Relaxed structures from a DFT study of an O vacancy near the interface of amorphous SiO2 on amorphous InGaZnO4 (model 2)

They can include metastable forms and reference structures, such as a clean host or a free molecule. Learned potentials proposed many of the starting structures, and made any amorphous part.

A periodic cell (Ga20In20O149Si35Zn20, charge +2), relaxed in r2SCAN:
244
Lattice="11 0 0 0 11 0 0 0 26.7144" pbc="T T T"
In 8.366 5.877 0.147
In 10.929 9.025 0.082
Zn 8.97 1.132 0.238
O 6.956 1.481 0.178
O 3.424 9.037 0.253
O 7.227 3.994 0.527
Zn 10.664 3.543 0.704
O 6.565 6.997 0.683
O 6.779 9.598 0.926
O 9.716 10.527 0.978
O 9.613 7.734 1.207
Ga 2.513 10.503 1.201
Zn 2.562 7.534 1.295
Zn 6.015 0.373 1.43
O 9.489 2.365 1.744
O 3.881 6.222 1.7
O 1.323 9.187 1.847
O 4.195 0.041 1.867
Zn 2.332 2.528 1.896
O 0.985 4.036 2.087
O 9.04 5.299 2.095
O 1.558 0.846 2.158
In 8.426 9.198 2.265
Zn 10.62 6.566 2.385
Zn 10.509 0.706 2.483
In 7.847 3.404 2.567
In 5.662 6.622 2.571
O 1.414 6.827 2.931
O 3.593 3.363 2.961
O 6.538 1.861 3.212
In 2.791 5.242 3.229
O 7.424 7.597 3.432
Ga 4.492 10.212 3.521
O 8.895 10.786 3.528
O 6.696 5.021 3.625
Ga 1.545 8.573 3.676
O 3.449 8.719 3.707
O 6.316 10.164 3.73
In 0.03 3.612 3.887
Ga 8.431 5.935 3.859
Zn 4.788 2.351 4.051
O 0.102 1.621 4.249
Zn 1.855 0.819 4.371
O 9.074 4.03 4.388
O 4.403 6.244 4.417
O 10.015 6.7 4.418
O 3.807 0.604 4.528
Ga 7.313 0.629 4.451
O 0.854 10.008 4.652
O 1.526 4.641 5.091
Zn 6.858 8.639 5.109
Zn 10.026 0.057 5.175
Ga 5.683 5.126 5.336
Ga 3.666 7.696 5.46
O 1.737 7.76 5.546
O 8.592 1.345 5.627
O 4.536 3.612 5.608
O 4.992 8.999 5.927
O 6.622 6.722 6.107
O 8.282 9.558 6.075
O 6.148 0.959 6.189
Ga 2.735 3.606 6.16
In 0.188 6.345 6.154
O 2.285 1.799 6.271
In 8.99 3.242 6.432
O 6.998 4.217 6.406
In 4.289 0.045 6.532
Ga 1.043 9.479 6.498
O 3.949 6.652 7.021
O 10.936 10.969 6.958
O 9.507 5.306 7.096
Zn 7.837 0.391 7.295
Zn 6.109 2.68 7.268
Ga 7.697 5.789 7.326
O 2.663 9.858 7.26
Ga 0.839 1.484 7.442
O 10.852 3.028 7.419
O 10.825 8.305 7.443
Zn 5.533 7.737 7.478
Ga 9.003 8.829 7.574
O 2.772 4.105 7.914
O 8.011 2.258 8.127
O 1.04 6.087 8.186
Ga 2.948 5.95 8.372
O 8.165 7.393 8.359
O 4.398 0.614 8.574
Zn 0.021 4.48 8.709
O 8.343 10.124 8.771
Zn 3.316 2.499 8.887
O 5.376 3.052 9.005
O 5.398 8.747 9.025
O 1.642 1.433 9.098
O 7.181 5.218 9.07
Ga 0.643 7.803 9.233
In 3.512 9.702 9.174
O 2.558 7.727 9.54
Ga 8.591 2.688 9.805
O 4.16 5.747 9.805
Ga 8.701 6.154 9.815
Ga 5.639 4.632 9.924
O 0.498 9.565 10.024
Zn 9.822 10.556 9.993
O 9.488 4.368 10.148
O 9.948 1.492 10.164
O 10.312 7.053 10.237
In 7.008 8.923 10.295
In 5.26 1.325 10.423
Ga 0.675 1.985 10.541
O 1.038 3.808 10.834
O 3.677 2.625 10.862
O 3.484 10.597 11.047
O 7.345 2.143 11.087
Ga 3.699 7.077 11.121
O 7.88 7.108 11.182
O 6.09 10.612 11.3
O 8.729 9.721 11.501
Ga 2.735 3.907 11.67
In 1.561 10.12 11.733
O 5.899 4.734 11.757
O 5.311 7.861 11.838
Zn 10.58 4.665 11.921
O 0.905 1.103 12.121
O 2.981 5.686 12.232
In 9.665 7.938 12.239
O 2.713 8.268 12.269
In 7.654 0.386 12.406
Zn 6.922 3.376 12.657
In 4.405 9.645 12.734
In 6.7 6.407 12.767
O 10.786 6.293 12.857
Zn 1.469 7.051 13.158
O 0.313 9.065 13.299
O 6.236 1.808 13.479
O 2.612 3.43 13.453
O 8.085 4.7 13.545
O 10.354 3.419 13.606
O 8.194 7.559 13.846
O 2.455 10.502 13.792
O 8.935 0.634 13.904
In 0.997 2.094 13.924
In 3.492 5.112 14.246
O 5.612 10.448 14.179
O 5.3 6.264 14.403
Si 1.153 9.864 14.474
Si 9.19 4.055 14.569
Si 5.655 0.96 14.739
O 0.188 0.082 15
O 2.201 6.522 15.1
O 4.211 1.544 15.209
Si 9.551 10.926 15.174
Si 8.199 8.073 15.376
O 9.095 9.406 15.423
O 8.344 2.996 15.471
O 4.05 8.284 15.605
O 9.89 4.984 15.729
Si 5.33 7.295 15.687
O 1.714 2.47 15.778
O 6.63 8.211 15.789
O 1.448 8.937 15.761
O 6.625 1.101 16.049
Si 2.551 7.803 16.043
Si 3.256 2.442 16.118
O 3.966 4.015 16.135
O 9.216 0.732 16.535
Si 8.007 1.805 16.499
O 8.78 7.136 16.554
O 5.144 6.283 16.946
Si 9.458 5.776 17.066
Si 4.748 4.788 17.388
O 2.6 7.601 17.642
O 3.32 2 17.676
O 6.036 3.962 17.816
O 7.973 2.339 18.031
O 8.446 4.959 18.039
O 10.692 6.19 18.054
O 0.845 0.871 18.27
Si 7.471 3.776 18.54
O 3.751 4.862 18.639
Si 2.118 1.846 18.719
O 9.861 9.913 19.039
O 1.474 3.25 19.201
Si 2.639 7.96 19.205
Si 10.886 0.167 19.348
Si 10.937 6.557 19.605
O 3.011 9.495 19.573
O 1.184 7.56 19.788
O 2.857 1.122 19.978
O 3.749 7.105 19.986
Si 3.912 5.515 20.114
O 9.99 1.266 20.189
O 7.351 3.75 20.157
O 9.693 7.478 20.206
Si 9.275 9.012 20.255
O 0.178 5.183 20.456
O 0.857 10.557 20.513
Si 2.473 10.665 20.535
Si 1.369 4.079 20.583
O 5.351 5.295 20.746
O 7.69 9.174 20.735
O 2.733 4.838 20.985
Si 6.502 4.381 21.387
Si 9.585 0.795 21.659
O 1.189 2.926 21.732
O 9.674 10.021 21.682
O 7.975 0.691 21.942
Si 7.956 10.061 22.083
O 2.93 10.606 22.077
O 5.761 3.221 22.253
O 7.42 5.321 22.295
O 10.416 1.421 22.866
Si 0.752 2.311 23.124
O 4.514 1.236 23.446
O 9.698 4.863 23.428
O 8.847 7.312 23.376
Si 3.247 0.254 23.5
Si 8.332 5.761 23.551
O 7.761 9.605 23.572
Si 5.177 2.723 23.659
O 1.799 1.208 23.973
O 0.658 3.428 24.241
O 3.897 3.559 24.245
O 0.962 5.98 24.279
Si 8.804 8.574 24.395
Si 10.85 4.825 24.544
O 3.493 10.092 24.538
O 6.371 2.793 24.754
O 3.166 7.452 24.821
O 10.208 9.177 24.823
O 7.632 5.575 24.959
Si 2.023 6.45 25.411
O 5.469 8.621 25.443
Si 3.86 8.789 25.448
O 7.999 8.217 25.745
Si 1.255 1.336 25.807
Si 3.457 3.658 25.807
O 2.721 5.071 26.013
O 10.773 1.834 26.083
O 10.27 4.859 26.061
O 2.389 2.445 26.284
O 1.556 10.854 26.285
Si 6.352 2.934 26.392
O 1.221 7.226 26.574
Si 6.607 8.395 26.563
O 4.757 3.263 26.706

A periodic cell (Ga20In20O149Si35Zn20, charge +2), relaxed in r2SCAN:
244
Lattice="11 0 0 0 11 0 0 0 26.7144" pbc="T T T"
In 8.364 5.69 0.016
O 3.579 9.127 0.044
O 7.001 1.406 0.143
In 0.041 9.065 0.087
Zn 9.041 1.19 0.211
O 7.278 3.886 0.513
Zn 10.75 3.549 0.595
O 6.758 6.839 0.791
Zn 5.897 0.098 0.891
O 6.816 9.425 0.926
Ga 2.606 10.549 1.082
O 9.767 10.606 1.066
Zn 2.727 7.622 1.18
O 9.826 7.936 1.411
Zn 2.37 2.57 1.689
O 3.97 6.283 1.674
O 4.274 0.05 1.801
O 9.568 2.434 1.792
O 1.534 9.197 1.796
O 1.04 4.089 2.009
O 9.098 5.358 2.061
O 1.667 0.863 2.19
Zn 10.719 6.554 2.349
In 8.478 9.242 2.322
Zn 10.576 0.766 2.468
In 7.902 3.438 2.576
In 5.73 6.662 2.605
O 1.501 6.86 2.913
O 3.529 3.334 2.961
In 2.833 5.264 3.145
O 6.621 2.03 3.413
O 7.48 7.644 3.475
Ga 4.608 10.262 3.465
O 6.769 5.067 3.63
Ga 1.654 8.601 3.623
O 8.992 10.872 3.556
O 3.563 8.765 3.721
In 0.071 3.62 3.782
Ga 8.506 5.986 3.816
O 6.418 10.194 3.77
Zn 4.812 2.399 4.001
O 0.148 1.623 4.213
Zn 1.94 0.855 4.305
O 9.151 4.052 4.385
O 4.439 6.241 4.404
O 10.086 6.711 4.418
O 3.895 0.617 4.509
Ga 7.34 0.698 4.483
O 0.907 10.018 4.61
O 1.544 4.659 5.05
Zn 6.915 8.659 5.141
Zn 10.07 0.007 5.182
Ga 5.74 5.135 5.312
Ga 3.733 7.707 5.444
O 1.804 7.785 5.53
O 4.582 3.627 5.6
O 8.674 1.31 5.694
O 5.064 8.999 5.963
O 8.405 9.549 6.042
Ga 2.766 3.639 6.095
In 0.247 6.331 6.124
O 6.641 6.728 6.117
O 6.223 0.955 6.231
O 2.297 1.831 6.185
In 9.039 3.271 6.406
O 7.051 4.221 6.384
In 4.364 0.021 6.517
Ga 1.115 9.459 6.455
O 0.003 10.975 6.901
O 3.973 6.666 7.018
O 9.546 5.314 7.108
Zn 6.128 2.711 7.239
O 2.706 9.899 7.248
Zn 7.881 0.412 7.347
Ga 7.737 5.8 7.31
Ga 0.882 1.51 7.382
O 10.867 3.029 7.426
O 10.885 8.322 7.436
Zn 5.563 7.721 7.507
Ga 9.061 8.831 7.577
O 2.8 4.103 7.866
O 7.988 2.301 8.128
O 1.059 6.083 8.174
Ga 2.957 5.955 8.35
O 8.193 7.403 8.342
O 4.424 0.639 8.57
Zn 0.016 4.493 8.717
Zn 3.361 2.508 8.835
O 8.366 10.124 8.759
O 1.688 1.454 9.04
O 5.369 3.079 8.974
O 7.165 5.248 9.043
O 5.406 8.772 9.026
Ga 0.652 7.821 9.227
In 3.516 9.721 9.177
O 2.559 7.752 9.526
Ga 8.573 2.694 9.824
O 4.142 5.753 9.797
Ga 8.688 6.168 9.815
Ga 5.638 4.663 9.915
O 0.481 9.586 10.013
Zn 9.794 10.568 10.045
O 9.957 1.506 10.085
O 9.456 4.378 10.151
O 10.303 7.075 10.218
In 6.985 8.928 10.328
In 5.256 1.327 10.451
Ga 0.683 1.984 10.474
O 3.68 2.662 10.803
O 1.015 3.816 10.766
O 7.318 2.133 11.09
Ga 3.68 7.076 11.127
O 3.47 10.611 11.053
O 7.853 7.111 11.173
O 6.06 10.609 11.319
O 8.686 9.739 11.516
Ga 2.702 3.929 11.625
O 5.893 4.731 11.734
In 1.54 10.114 11.729
O 5.286 7.869 11.848
Zn 10.534 4.628 11.913
O 0.884 1.106 12.057
O 2.959 5.681 12.224
In 9.62 7.956 12.25
O 2.687 8.269 12.251
In 7.562 0.372 12.498
Zn 6.914 3.386 12.675
O 10.779 6.301 12.764
In 6.662 6.401 12.781
In 4.362 9.64 12.774
Zn 1.458 7.038 13.16
O 0.278 9.045 13.271
O 2.566 3.384 13.377
O 6.123 1.853 13.474
O 8.08 4.746 13.489
O 10.337 3.494 13.608
O 9.002 0.776 13.802
O 8.143 7.576 13.817
O 2.408 10.479 13.778
In 0.915 2.081 13.87
O 5.61 10.492 14.17
In 3.43 5.025 14.268
O 5.237 6.184 14.395
Si 1.104 9.838 14.469
Si 9.155 4.125 14.572
Si 5.58 1.007 14.766
O 0.139 0.056 14.973
O 2.123 6.476 15.023
Si 9.493 0.019 15.117
O 4.117 1.514 15.251
Si 8.124 8.133 15.341
O 8.863 9.555 15.265
O 8.268 3.05 15.397
O 3.978 8.197 15.603
O 1.598 2.46 15.707
O 9.804 5.066 15.742
Si 5.255 7.197 15.702
O 1.395 8.884 15.726
O 6.557 8.112 15.774
O 6.586 1.175 16.036
Si 2.468 7.723 16.028
Si 3.109 2.378 16.162
O 3.804 3.96 16.172
O 9.178 0.827 16.466
Si 7.971 1.894 16.485
O 8.88 7.314 16.488
O 5.045 6.186 16.946
Si 9.316 5.88 17.073
Si 4.587 4.719 17.443
O 2.452 7.415 17.594
O 3.093 1.899 17.686
O 8.074 5.132 17.79
O 5.837 3.833 17.859
O 7.972 2.479 17.986
O 10.406 6.154 18.23
Si 7.336 3.872 18.48
O 0.753 0.696 18.586
O 3.589 4.828 18.677
Si 2.011 1.725 18.872
Si 2.465 7.894 19.146
O 1.394 3.151 19.314
O 2.884 9.444 19.301
O 9.896 9.736 19.486
O 1.016 7.553 19.75
Si 10.753 6.55 19.772
Si 10.93 10.974 19.8
O 2.946 1.051 20.02
O 3.536 7.056 20.005
O 7.34 3.958 20.086
Si 3.746 5.473 20.167
O 0.098 5.147 20.533
Si 2.685 10.53 20.506
O 9.997 1.076 20.56
O 9.599 7.398 20.569
Si 1.232 3.992 20.689
O 5.223 5.318 20.738
Si 9.223 8.969 20.798
O 1.099 10.466 20.847
O 2.63 4.737 21.067
O 7.611 9.102 21.144
Si 6.487 4.536 21.34
O 3.697 10.234 21.713
O 0.943 2.879 21.827
Si 9.396 0.559 21.979
O 9.794 9.936 22.038
O 7.774 0.572 22.072
O 5.906 3.335 22.248
O 7.374 5.563 22.191
Si 7.086 10.094 22.378
Si 4.786 10.536 22.869
O 10.039 1.514 23.112
O 4.933 1.112 23.236
Si 0.465 2.283 23.232
O 9.634 5.011 23.397
O 8.85 7.438 23.416
Si 8.272 5.908 23.485
Si 5.342 2.63 23.562
O 7.704 9.703 23.86
O 1.428 1.247 24.054
O 3.976 3.321 24.171
O 4.17 9.842 24.209
O 0.5 3.51 24.277
O 0.949 6.046 24.275
Si 8.841 8.689 24.443
Si 10.795 4.928 24.49
O 6.477 2.769 24.732
O 3.237 7.379 24.757
O 7.521 5.609 24.86
O 10.242 9.297 24.919
Si 4.091 8.656 25.293
Si 2.089 6.404 25.364
O 5.63 8.193 25.493
Si 1.23 1.297 25.667
Si 3.494 3.537 25.693
O 2.796 4.985 25.88
O 8.22 8.089 25.861
O 10.246 4.949 26.047
O 10.81 1.851 26.225
O 2.401 2.393 26.28
Si 6.38 2.863 26.344
O 1.545 10.838 26.288
O 1.347 7.19 26.577
Si 6.779 8.174 26.586
O 4.787 3.18 26.658

A periodic cell (Ga20In20O149Si35Zn20, charge +1, net moment 1 μB), relaxed in r2SCAN:
244
Lattice="11 0 0 0 11 0 0 0 26.7144" pbc="T T T"
In 10.925 9.021 0.075
Zn 8.952 1.123 0.228
O 6.941 1.473 0.157
In 8.363 5.885 0.153
O 3.417 9.032 0.24
O 7.223 3.993 0.513
Zn 10.657 3.547 0.712
O 6.557 7.007 0.669
O 6.777 9.611 0.924
O 9.711 10.521 0.964
O 9.607 7.719 1.185
Ga 2.512 10.501 1.194
Zn 2.553 7.533 1.296
Zn 6.031 0.394 1.474
O 9.472 2.357 1.72
O 3.873 6.222 1.694
O 1.32 9.185 1.837
O 4.192 0.034 1.856
Zn 2.323 2.526 1.927
O 1.544 0.845 2.129
O 0.98 4.031 2.087
O 9.031 5.292 2.093
In 8.426 9.19 2.264
Zn 10.607 6.564 2.395
Zn 10.498 0.713 2.475
In 7.841 3.402 2.564
In 5.652 6.631 2.569
O 3.614 3.37 2.942
O 1.406 6.829 2.928
O 6.531 1.838 3.185
In 2.79 5.243 3.232
O 7.419 7.595 3.427
Ga 4.482 10.207 3.514
O 8.89 10.787 3.52
O 6.68 5.017 3.62
Ga 1.537 8.574 3.674
O 3.441 8.714 3.701
O 6.307 10.158 3.729
In 0.031 3.628 3.909
Ga 8.418 5.93 3.863
Zn 4.786 2.348 4.046
O 0.1 1.624 4.237
Ga 7.308 0.621 4.448
Zn 1.847 0.818 4.378
O 9.056 4.029 4.387
O 4.397 6.244 4.423
O 10.003 6.705 4.419
O 3.797 0.605 4.516
O 0.847 10.012 4.649
O 1.545 4.647 5.1
Zn 6.85 8.634 5.108
Zn 10.026 0.064 5.168
Ga 5.682 5.125 5.334
Ga 3.659 7.694 5.463
O 1.734 7.769 5.546
O 8.585 1.341 5.623
O 4.545 3.599 5.613
O 4.982 8.999 5.93
In 0.192 6.341 6.146
O 6.62 6.724 6.114
O 8.27 9.558 6.079
O 6.14 0.96 6.184
Ga 2.743 3.6 6.163
O 2.288 1.79 6.281
In 8.981 3.239 6.427
O 6.994 4.221 6.416
In 4.276 0.05 6.527
Ga 1.037 9.477 6.498
O 3.942 6.656 7.032
O 10.929 10.968 6.96
O 9.505 5.303 7.125
Zn 7.825 0.388 7.289
Zn 6.094 2.682 7.264
Ga 7.69 5.79 7.338
O 2.653 9.864 7.266
Ga 0.838 1.478 7.449
O 10.843 3.017 7.418
Zn 5.527 7.742 7.481
O 10.823 8.304 7.452
Ga 9.002 8.828 7.571
O 2.78 4.095 7.92
O 8.005 2.254 8.128
O 1.043 6.089 8.198
Ga 2.948 5.936 8.378
O 8.161 7.399 8.374
O 4.394 0.615 8.577
Zn 10.976 4.5 8.668
O 8.345 10.127 8.772
Zn 3.315 2.49 8.895
O 5.382 3.048 9.015
O 5.396 8.746 9.036
O 1.634 1.431 9.111
O 7.177 5.222 9.087
Ga 0.647 7.799 9.236
In 3.509 9.702 9.174
O 2.563 7.728 9.558
Ga 8.589 2.694 9.8
O 4.154 5.737 9.818
Ga 8.702 6.158 9.822
Ga 5.636 4.627 9.935
O 0.508 9.563 10.029
Zn 9.839 10.557 9.975
O 9.939 1.492 10.183
O 9.489 4.371 10.156
O 10.317 7.053 10.251
In 7.025 8.929 10.28
In 5.262 1.316 10.423
Ga 0.667 1.993 10.549
O 3.681 2.622 10.873
O 1.041 3.802 10.874
O 7.349 2.152 11.094
Ga 3.695 7.083 11.12
O 3.494 10.604 11.053
O 7.886 7.114 11.194
O 6.107 10.608 11.315
O 8.751 9.727 11.5
Ga 2.743 3.908 11.678
In 1.57 10.124 11.738
O 5.889 4.734 11.776
O 5.308 7.852 11.848
Zn 10.585 4.677 11.919
O 0.897 1.1 12.129
O 2.973 5.693 12.239
In 9.671 7.943 12.241
O 2.718 8.278 12.286
In 7.694 0.402 12.382
Zn 6.917 3.374 12.663
In 4.427 9.649 12.722
In 6.701 6.411 12.77
O 10.783 6.294 12.877
Zn 1.468 7.057 13.156
O 0.317 9.069 13.315
O 6.257 1.794 13.489
O 2.636 3.431 13.468
O 10.356 3.411 13.617
O 8.081 4.694 13.566
O 2.454 10.522 13.803
O 8.92 0.616 13.934
In 1.013 2.098 13.921
O 8.195 7.565 13.859
In 3.506 5.128 14.239
O 5.594 10.435 14.207
O 5.312 6.275 14.421
Si 1.158 9.873 14.482
Si 9.193 4.046 14.577
Si 5.664 0.951 14.742
O 0.189 0.084 15.02
O 2.209 6.527 15.108
O 4.226 1.556 15.209
Si 9.556 10.917 15.194
Si 8.204 8.07 15.389
O 8.353 2.991 15.492
O 9.113 9.394 15.458
O 4.057 8.29 15.633
O 9.9 4.976 15.737
Si 5.339 7.305 15.704
O 1.721 2.474 15.783
O 6.638 8.221 15.813
O 1.458 8.947 15.772
Si 2.555 7.806 16.048
O 6.628 1.093 16.061
Si 3.267 2.452 16.111
O 3.975 4.025 16.137
Si 8.01 1.795 16.509
O 9.218 0.722 16.558
O 8.773 7.12 16.566
O 5.156 6.292 16.965
Si 9.465 5.767 17.07
Si 4.757 4.793 17.389
O 2.589 7.591 17.648
O 3.333 2.008 17.671
O 6.048 3.969 17.815
O 7.969 2.328 18.043
O 8.467 4.945 18.054
O 10.701 6.193 18.054
O 0.853 0.873 18.26
Si 7.478 3.77 18.544
O 3.76 4.858 18.643
Si 2.125 1.85 18.706
O 9.872 9.908 19.029
O 1.48 3.253 19.19
Si 2.638 7.957 19.207
Si 10.892 0.168 19.335
Si 10.941 6.556 19.606
O 3.011 9.494 19.563
O 1.187 7.558 19.801
O 2.864 1.123 19.965
O 3.75 7.106 19.988
Si 3.915 5.515 20.116
O 9.991 1.266 20.172
O 7.351 3.748 20.16
O 9.694 7.477 20.202
Si 9.281 9.014 20.247
O 0.179 5.178 20.453
O 0.861 10.563 20.504
Si 2.478 10.668 20.526
Si 1.371 4.074 20.577
O 7.694 9.178 20.719
O 5.353 5.3 20.75
O 2.733 4.838 20.982
Si 6.501 4.379 21.389
Si 9.587 0.798 21.644
O 1.19 2.915 21.715
O 9.675 10.024 21.669
O 7.975 0.694 21.919
Si 7.956 10.065 22.068
O 2.945 10.604 22.061
O 5.754 3.215 22.242
O 7.419 5.317 22.297
O 10.413 1.425 22.85
Si 0.757 2.305 23.115
O 4.518 1.23 23.438
O 9.701 4.876 23.418
O 8.832 7.322 23.36
Si 3.245 0.254 23.491
Si 8.333 5.768 23.55
O 7.756 9.615 23.556
Si 5.174 2.72 23.653
O 1.802 1.202 23.945
O 0.66 3.432 24.217
O 3.891 3.556 24.229
O 0.966 5.98 24.266
Si 8.798 8.582 24.386
Si 10.853 4.827 24.537
O 3.486 10.085 24.52
O 6.371 2.8 24.739
O 3.172 7.448 24.806
O 10.207 9.176 24.804
O 7.637 5.586 24.957
Si 2.027 6.45 25.401
O 5.468 8.633 25.432
Si 3.859 8.787 25.441
O 7.991 8.237 25.733
Si 1.246 1.331 25.813
Si 3.45 3.652 25.795
O 10.273 4.853 26.05
O 2.722 5.068 25.997
O 10.763 1.829 26.057
O 2.385 2.44 26.257
O 1.556 10.845 26.267
Si 6.35 2.93 26.382
O 1.223 7.228 26.558
Si 6.602 8.41 26.561
O 4.753 3.259 26.686

A periodic cell (Ga20In20O149Si35Zn20, charge +1, net moment 1 μB), relaxed in r2SCAN:
244
Lattice="11 0 0 0 11 0 0 0 26.7144" pbc="T T T"
O 4.773 3.269 0.001
In 10.906 9.022 0.035
In 8.411 5.875 0.112
Zn 8.998 1.145 0.224
O 6.963 1.485 0.173
O 3.447 9.027 0.247
O 7.257 3.993 0.532
O 6.594 6.96 0.65
Zn 10.7 3.527 0.678
O 6.785 9.543 0.869
O 9.717 10.534 0.97
Zn 5.9 0.244 1.105
O 9.619 7.751 1.206
Ga 2.498 10.492 1.182
Zn 2.56 7.53 1.274
O 9.51 2.376 1.741
O 3.897 6.235 1.693
O 4.191 0.056 1.826
O 1.319 9.179 1.83
Zn 2.347 2.527 1.868
O 1.007 4.04 2.068
O 9.063 5.317 2.09
O 1.577 0.841 2.167
In 8.427 9.228 2.247
Zn 10.638 6.593 2.372
Zn 10.523 0.714 2.475
In 5.685 6.643 2.545
In 7.876 3.427 2.57
O 1.432 6.835 2.93
O 3.581 3.361 2.974
In 2.811 5.253 3.221
O 6.58 1.972 3.321
O 7.435 7.628 3.413
Ga 4.528 10.254 3.494
O 8.915 10.806 3.521
O 6.718 5.061 3.621
Ga 1.567 8.591 3.66
O 3.47 8.762 3.695
O 6.342 10.187 3.727
Ga 8.45 5.968 3.841
In 0.049 3.623 3.865
Zn 4.815 2.389 4.055
Zn 1.876 0.834 4.35
O 0.12 1.637 4.25
Ga 7.335 0.662 4.433
O 9.106 4.06 4.39
O 4.418 6.27 4.405
O 10.026 6.738 4.415
O 3.831 0.629 4.51
O 0.873 10.023 4.641
O 1.535 4.659 5.087
Zn 6.871 8.669 5.096
Zn 10.043 0.068 5.168
Ga 5.703 5.153 5.322
Ga 3.684 7.72 5.447
O 1.755 7.778 5.534
O 8.61 1.347 5.639
O 4.547 3.649 5.612
O 5.009 9.017 5.927
In 0.203 6.358 6.138
O 6.636 6.742 6.102
O 8.301 9.567 6.071
O 6.159 0.973 6.209
Ga 2.747 3.627 6.154
O 2.31 1.815 6.268
In 9.002 3.252 6.419
O 7.016 4.235 6.395
In 4.298 0.064 6.523
Ga 1.06 9.491 6.486
O 10.957 10.98 6.949
O 3.954 6.677 7.016
O 9.524 5.319 7.1
Zn 7.84 0.404 7.293
Zn 6.121 2.702 7.258
Ga 7.711 5.804 7.317
O 2.678 9.873 7.254
Ga 0.855 1.498 7.429
O 10.865 3.04 7.407
O 10.839 8.32 7.436
Zn 5.546 7.754 7.471
Ga 9.017 8.844 7.57
O 2.78 4.123 7.91
O 8.018 2.279 8.126
O 1.046 6.102 8.177
Ga 2.954 5.969 8.366
O 8.178 7.406 8.353
O 4.402 0.625 8.577
Zn 0.004 4.503 8.687
O 8.348 10.135 8.768
Zn 3.322 2.513 8.879
O 5.383 3.07 8.995
O 5.405 8.755 9.024
O 1.65 1.445 9.089
O 7.181 5.238 9.059
Ga 0.644 7.815 9.227
In 3.522 9.714 9.172
O 2.558 7.741 9.537
Ga 8.591 2.699 9.806
O 4.162 5.762 9.803
Ga 8.7 6.168 9.812
Ga 5.643 4.648 9.917
O 0.489 9.574 10.021
Zn 9.815 10.571 10.005
O 9.486 4.381 10.145
O 9.953 1.505 10.151
O 10.313 7.063 10.232
In 7.01 8.936 10.294
In 5.272 1.347 10.415
Ga 0.68 1.994 10.529
O 1.037 3.814 10.836
O 3.683 2.638 10.852
O 3.476 10.597 11.049
O 7.347 2.151 11.091
Ga 3.695 7.081 11.127
O 7.874 7.117 11.177
O 6.082 10.624 11.291
O 8.719 9.73 11.505
Ga 2.735 3.913 11.667
O 5.911 4.742 11.746
In 1.555 10.118 11.731
O 5.305 7.871 11.843
Zn 10.578 4.673 11.919
O 0.901 1.104 12.107
O 2.985 5.686 12.237
In 9.657 7.946 12.241
O 2.705 8.267 12.27
In 7.623 0.386 12.43
Zn 6.933 3.39 12.663
In 4.393 9.65 12.741
In 6.691 6.414 12.77
O 10.782 6.302 12.851
Zn 1.465 7.052 13.174
O 0.309 9.065 13.295
O 2.602 3.424 13.442
O 6.207 1.835 13.479
O 8.084 4.723 13.549
O 10.346 3.447 13.607
O 8.177 7.572 13.834
O 2.452 10.495 13.788
O 8.96 0.664 13.87
In 0.969 2.1 13.906
O 5.623 10.469 14.162
In 3.473 5.096 14.262
O 5.285 6.246 14.4
Si 1.148 9.861 14.475
Si 9.186 4.08 14.582
Si 5.636 0.98 14.741
O 0.182 0.08 14.989
O 2.186 6.517 15.104
O 4.181 1.532 15.213
Si 9.542 10.944 15.155
Si 8.184 8.082 15.369
O 9.054 9.432 15.38
O 8.328 3.008 15.453
O 4.039 8.269 15.601
Si 5.314 7.271 15.691
O 1.676 2.476 15.752
O 9.883 4.994 15.754
O 6.612 8.189 15.783
O 1.443 8.931 15.756
O 6.612 1.125 16.042
Si 3.211 2.422 16.123
O 3.93 3.993 16.143
Si 2.541 7.795 16.057
O 9.203 0.748 16.507
Si 8.001 1.823 16.495
O 8.795 7.159 16.53
O 5.112 6.256 16.942
Si 9.443 5.802 17.09
Si 4.719 4.761 17.399
O 2.595 7.593 17.65
O 3.241 1.96 17.666
O 6.012 3.934 17.803
O 7.981 2.358 18.019
O 8.386 4.988 18.013
O 10.642 6.211 18.11
O 0.784 0.829 18.352
Si 7.452 3.784 18.534
Si 2.061 1.802 18.746
O 3.729 4.821 18.651
O 1.443 3.224 19.21
Si 2.635 7.941 19.225
O 9.862 9.834 19.169
Si 10.873 0.085 19.478
O 3.099 9.457 19.576
Si 10.897 6.582 19.673
O 1.18 7.555 19.799
O 2.889 1.109 19.969
O 3.72 7.049 19.999
O 7.336 3.761 20.144
Si 3.876 5.462 20.137
O 9.687 7.457 20.339
O 10.016 1.156 20.366
O 0.166 5.175 20.476
Si 9.286 9.021 20.499
O 0.963 10.479 20.529
Si 2.55 10.639 20.529
Si 1.321 4.04 20.597
O 5.316 5.253 20.768
O 7.688 9.183 20.826
O 2.707 4.769 21.005
Si 6.499 4.367 21.389
O 1.116 2.877 21.734
Si 9.551 0.537 21.801
O 9.869 9.914 21.776
O 7.942 0.63 21.973
Si 7.222 10.135 22.113
O 3.035 10.614 22.069
O 5.777 3.193 22.256
O 7.408 5.314 22.294
O 10.377 1.31 22.973
Si 0.674 2.242 23.116
O 9.699 4.856 23.411
O 8.861 7.308 23.351
Si 3.276 0.245 23.505
O 4.53 1.242 23.532
Si 8.341 5.771 23.53
O 7.749 9.634 23.573
Si 5.199 2.729 23.67
O 1.807 1.185 23.98
O 0.639 3.384 24.229
O 3.929 3.59 24.25
O 0.978 5.94 24.269
Si 8.803 8.623 24.305
Si 10.853 4.793 24.517
O 3.502 10.074 24.544
O 6.394 2.818 24.764
O 3.162 7.429 24.821
O 10.214 9.189 24.8
O 7.646 5.56 24.943
Si 2.018 6.427 25.406
O 5.473 8.572 25.415
Si 3.867 8.763 25.435
O 8.04 8.188 25.696
Si 1.281 1.327 25.767
Si 3.473 3.657 25.805
O 10.284 4.843 26.044
O 2.721 5.059 26.032
O 10.809 1.829 26.107
O 2.42 2.43 26.277
O 1.565 10.847 26.278
Si 6.369 2.952 26.394
Si 6.646 8.335 26.494
O 1.215 7.212 26.565
